Computed properties of Cu2MoSe4 (Ama2)

Cu2MoSe4 was derived from Cu2MoSe4 (I-42m; itself a constructed crystal) by rearranging the Cu and Mo atoms into a pattern of space group Ama2.

The geometry is from r2SCAN+rVV10 (VASP, 500 eV cutoff) under symmetry constraints. Values from rev-vdW-DF2 (VASP) follow a separate relaxation.

Computing times, on virtual CPUs of a shared AMD EPYC server
Method | k-points | One run
r2SCAN+rVV10 (VASP) | 5×5×4 | 4.8 min on 16 CPUs
rev-vdW-DF2 (VASP) | 5×5×4 | 2.4 min on 8 CPUs
HSE06 (VASP) | 3×3×3 | 12 min on 16 CPUs
One run is the wall time to compute the 14-atom cell from scratch, at fixed geometry with those k-points, plus any analysis of its bands, orbitals and charges, which differs between methods.

A machine-learned potential finds that this structure, once disturbed, distorts and gains at least 13 meV per atom. The density of states is a broadened average over interpolated bands, and can be 20% or more from the value at the Fermi level itself. In r2SCAN+rVV10 another ordering, of space group Fmm2, lies 217 meV/atom lower.

data_Cu2MoSe4
_symmetry_space_group_name_H-M 'Ama2'
_symmetry_Int_Tables_number 40
_cell_length_a 6.936
_cell_length_b 8.159
_cell_length_c 9.793
_cell_angle_alpha 90
_cell_angle_beta 90
_cell_angle_gamma 90
loop_
_atom_site_label
_atom_site_fract_x
_atom_site_fract_y
_atom_site_fract_z
Cu1 0 0 0.2773
Mo1 0 0 0.6743
Se1 0.25 0.0007 0.4454
Se2 0.25 0.4819 0.3549
Se3 0.0095 0.2113 0.1103
Cu2 0.75 0.2406 0.2777

Formation energy (eV/atom): r2SCAN+rVV10 gives −0.181, rev-vdW-DF2 gives −0.133
Volume per atom (Å³): r2SCAN+rVV10 gives 19.79, rev-vdW-DF2 gives 19.72
Density of states within 0.4 eV of E_F (states/eV per atom): r2SCAN+rVV10 gives 0.48, rev-vdW-DF2 gives 0.51

It has no band gap in r2SCAN+rVV10, and the states at the Fermi level are mainly Mo d and Se p.